Relaxed structures from a DFT study of these cases:
- pseudomorphic Co on Pd(100)
- Co (P63/mmc)

They can include metastable forms and reference structures, such as a clean host or a free molecule. Learned potentials proposed many of the starting structures, and made any amorphous part.

Whole layers (CoPd9, net moment 5.7 μB), relaxed in r2SCAN+rVV10 with the first 2 atoms held:
10
Lattice="2.7509 0 0 0 2.7509 0 0 0 37.6" pbc="T T F"
Pd 0 0 2
Pd 1.375 1.375 3.945
Pd 0 0 5.886
Pd 1.375 1.375 7.839
Pd 0 0 9.792
Pd 1.375 1.375 11.742
Pd 0 0 13.691
Pd 1.375 1.375 15.648
Pd 0 0 17.659
Co 1.375 1.375 19.326

Whole layers (CoPd9, net moment 3.1 μB), relaxed in PBEsol with the first 2 atoms held:
10
Lattice="2.7403 0 0 0 2.7403 0 0 0 37.4549" pbc="T T F"
Pd 0 0 1.992
Pd 1.37 1.37 3.93
Pd 0 0 5.86
Pd 1.37 1.37 7.795
Pd 0 0 9.73
Pd 1.37 1.37 11.666
Pd 0 0 13.605
Pd 1.37 1.37 15.554
Pd 0 0 17.555
Co 1.37 1.37 19.155

Whole layers (CoPd9, net moment 3.4 μB), relaxed in rev-vdW-DF2 with the first 2 atoms held:
10
Lattice="2.769 0 0 0 2.769 0 0 0 37.8474" pbc="T T F"
Pd 0 0 2.013
Pd 1.385 1.385 3.971
Pd 0 0 5.923
Pd 1.385 1.385 7.88
Pd 0 0 9.836
Pd 1.385 1.385 11.793
Pd 0 0 13.753
Pd 1.385 1.385 15.724
Pd 0 0 17.746
Co 1.385 1.385 19.363

Whole layers (CoPd9, net moment 4.7 μB), relaxed in RPBE with the first 2 atoms held:
10
Lattice="2.8144 0 0 0 2.8144 0 0 0 38.4671" pbc="T T F"
Pd 0 0 2.046
Pd 1.407 1.407 4.036
Pd 0 0 6.019
Pd 1.407 1.407 8.013
Pd 0 0 10.005
Pd 1.407 1.407 11.997
Pd 0 0 13.991
Pd 1.407 1.407 15.994
Pd 0 0 18.057
Co 1.407 1.407 19.687

Whole layers (Co2Pd9, net moment 7.6 μB), relaxed in r2SCAN+rVV10 with the first 2 atoms held:
11
Lattice="2.7509 0 0 0 2.7509 0 0 0 37.6" pbc="T T F"
Pd 0 0 2
Pd 1.375 1.375 3.945
Pd 2.751 0.001 5.886
Pd 1.375 1.376 7.84
Pd 2.75 0.001 9.795
Pd 1.374 1.377 11.744
Pd 2.749 0.002 13.691
Pd 1.374 1.378 15.648
Pd 2.749 0.003 17.637
Co 1.373 1.378 19.382
Co 2.749 0.003 20.643

Whole layers (Co2Pd9, net moment 4.5 μB), relaxed in PBEsol with the first 2 atoms held:
11
Lattice="2.7403 0 0 0 2.7403 0 0 0 37.4549" pbc="T T F"
Pd 0 0 1.992
Pd 1.37 1.37 3.93
Pd 0 0 5.862
Pd 1.37 1.37 7.797
Pd 0 0 9.733
Pd 1.37 1.37 11.67
Pd 0 2.74 13.607
Pd 1.371 1.37 15.553
Pd 0 2.74 17.521
Co 1.371 1.37 19.294
Co 0 2.74 20.58

Whole layers (Co2Pd9, net moment 4.7 μB), relaxed in rev-vdW-DF2 with the first 2 atoms held:
11
Lattice="2.769 0 0 0 2.769 0 0 0 37.8474" pbc="T T F"
Pd 0 0 2.013
Pd 1.385 1.385 3.971
Pd 0 0 5.923
Pd 1.385 1.384 7.88
Pd 0 2.769 9.837
Pd 1.385 1.384 11.794
Pd 0.001 2.768 13.752
Pd 1.385 1.384 15.72
Pd 0.001 2.768 17.711
Co 1.385 1.384 19.5
Co 0.001 2.768 20.792

Whole layers (Co2Pd9, net moment 6.4 μB), relaxed in RPBE with the first 2 atoms held:
11
Lattice="2.8144 0 0 0 2.8144 0 0 0 38.4671" pbc="T T F"
Pd 0 0 2.046
Pd 1.407 1.407 4.036
Pd 0 0 6.019
Pd 1.407 1.407 8.012
Pd 0 0 10.006
Pd 1.407 1.407 11.998
Pd 0 0 13.989
Pd 1.407 1.407 15.99
Pd 0 0 18.017
Co 1.407 1.407 19.823
Co 0 0 21.121

Whole layers (Co3Pd9, net moment 9.4 μB), relaxed in r2SCAN+rVV10 with the first 2 atoms held:
12
Lattice="2.7509 0 0 0 2.7509 0 0 0 37.6" pbc="T T F"
Pd 0 0 2
Pd 1.375 1.375 3.945
Pd 0 0 5.886
Pd 1.376 1.376 7.84
Pd 0 0 9.793
Pd 1.376 1.376 11.741
Pd 0 0 13.688
Pd 1.376 1.375 15.646
Pd 0 0 17.634
Co 1.375 1.375 19.338
Co 2.75 2.751 20.768
Co 1.375 1.375 22.106

Whole layers (Co3Pd9, net moment 6.5 μB), relaxed in PBEsol with the first 2 atoms held:
12
Lattice="2.7403 0 0 0 2.7403 0 0 0 37.4549" pbc="T T F"
Pd 0 0 1.992
Pd 1.37 1.37 3.93
Pd 0 0 5.861
Pd 1.37 1.37 7.796
Pd 0 0 9.731
Pd 1.37 1.37 11.668
Pd 0 0 13.606
Pd 1.37 1.37 15.556
Pd 0 0 17.53
Co 1.37 1.37 19.235
Co 0 0 20.718
Co 1.37 1.37 22.006

Whole layers (Co3Pd9, net moment 6.7 μB), relaxed in rev-vdW-DF2 with the first 2 atoms held:
12
Lattice="2.769 0 0 0 2.769 0 0 0 37.8474" pbc="T T F"
Pd 0 0 2.013
Pd 1.385 1.385 3.971
Pd 0 0 5.923
Pd 1.385 1.385 7.88
Pd 0 0 9.837
Pd 1.385 1.385 11.795
Pd 0 0 13.754
Pd 1.385 1.385 15.726
Pd 0 0 17.723
Co 1.385 1.385 19.442
Co 0 0 20.931
Co 1.384 1.384 22.228

Whole layers (Co3Pd9, net moment 8.2 μB), relaxed in RPBE with the first 2 atoms held:
12
Lattice="2.8144 0 0 0 2.8144 0 0 0 38.4671" pbc="T T F"
Pd 0 0 2.046
Pd 1.407 1.407 4.036
Pd 0 0 6.019
Pd 1.407 1.407 8.012
Pd 2.814 0 10.005
Pd 1.406 1.407 11.997
Pd 2.813 2.814 13.989
Pd 1.406 1.407 15.993
Pd 2.813 2.814 18.025
Co 1.406 1.407 19.766
Co 2.813 2.814 21.272
Co 1.406 1.407 22.584

Whole layers (CoPd9, net moment 5.5 μB), relaxed in r2SCAN+rVV10 with the first 2 atoms held:
10
Lattice="2.7509 0 0 0 2.7509 0 0 0 37.6" pbc="T T F"
Pd 0 0 2
Pd 1.375 1.375 3.945
Pd 0 0 5.888
Pd 1.375 1.375 7.844
Pd 0 0 9.797
Pd 1.375 1.375 11.742
Pd 0 0 13.699
Pd 1.375 1.375 15.696
Co 0 0 17.462
Pd 1.375 1.375 19.16

Whole layers (CoPd9, net moment 3.3 μB), relaxed in PBEsol with the first 2 atoms held:
10
Lattice="2.7403 0 0 0 2.7403 0 0 0 37.4549" pbc="T T F"
Pd 0 0 1.992
Pd 1.37 1.37 3.93
Pd 0 0 5.862
Pd 1.37 1.37 7.797
Pd 0 0 9.731
Pd 1.37 1.37 11.67
Pd 0 0 13.621
Pd 1.37 1.37 15.603
Co 0 0 17.312
Pd 1.37 1.37 18.972

Whole layers (CoPd9, net moment 3.4 μB), relaxed in rev-vdW-DF2 with the first 2 atoms held:
10
Lattice="2.769 0 0 0 2.769 0 0 0 37.8474" pbc="T T F"
Pd 0 0 2.013
Pd 1.385 1.385 3.971
Pd 0 0 5.923
Pd 1.385 1.385 7.878
Pd 0 0 9.832
Pd 1.385 1.385 11.791
Pd 0 0 13.763
Pd 1.385 1.385 15.767
Co 0 0 17.487
Pd 1.385 1.385 19.166

Whole layers (CoPd9, net moment 4.7 μB), relaxed in RPBE with the first 2 atoms held:
10
Lattice="2.8144 0 0 0 2.8144 0 0 0 38.4671" pbc="T T F"
Pd 0 0 2.046
Pd 1.407 1.407 4.036
Pd 0 0 6.02
Pd 1.407 1.407 8.011
Pd 0 0 10.001
Pd 1.407 1.407 11.994
Pd 0 0 13.998
Pd 1.407 1.407 16.04
Co 0 0 17.791
Pd 1.407 1.407 19.493
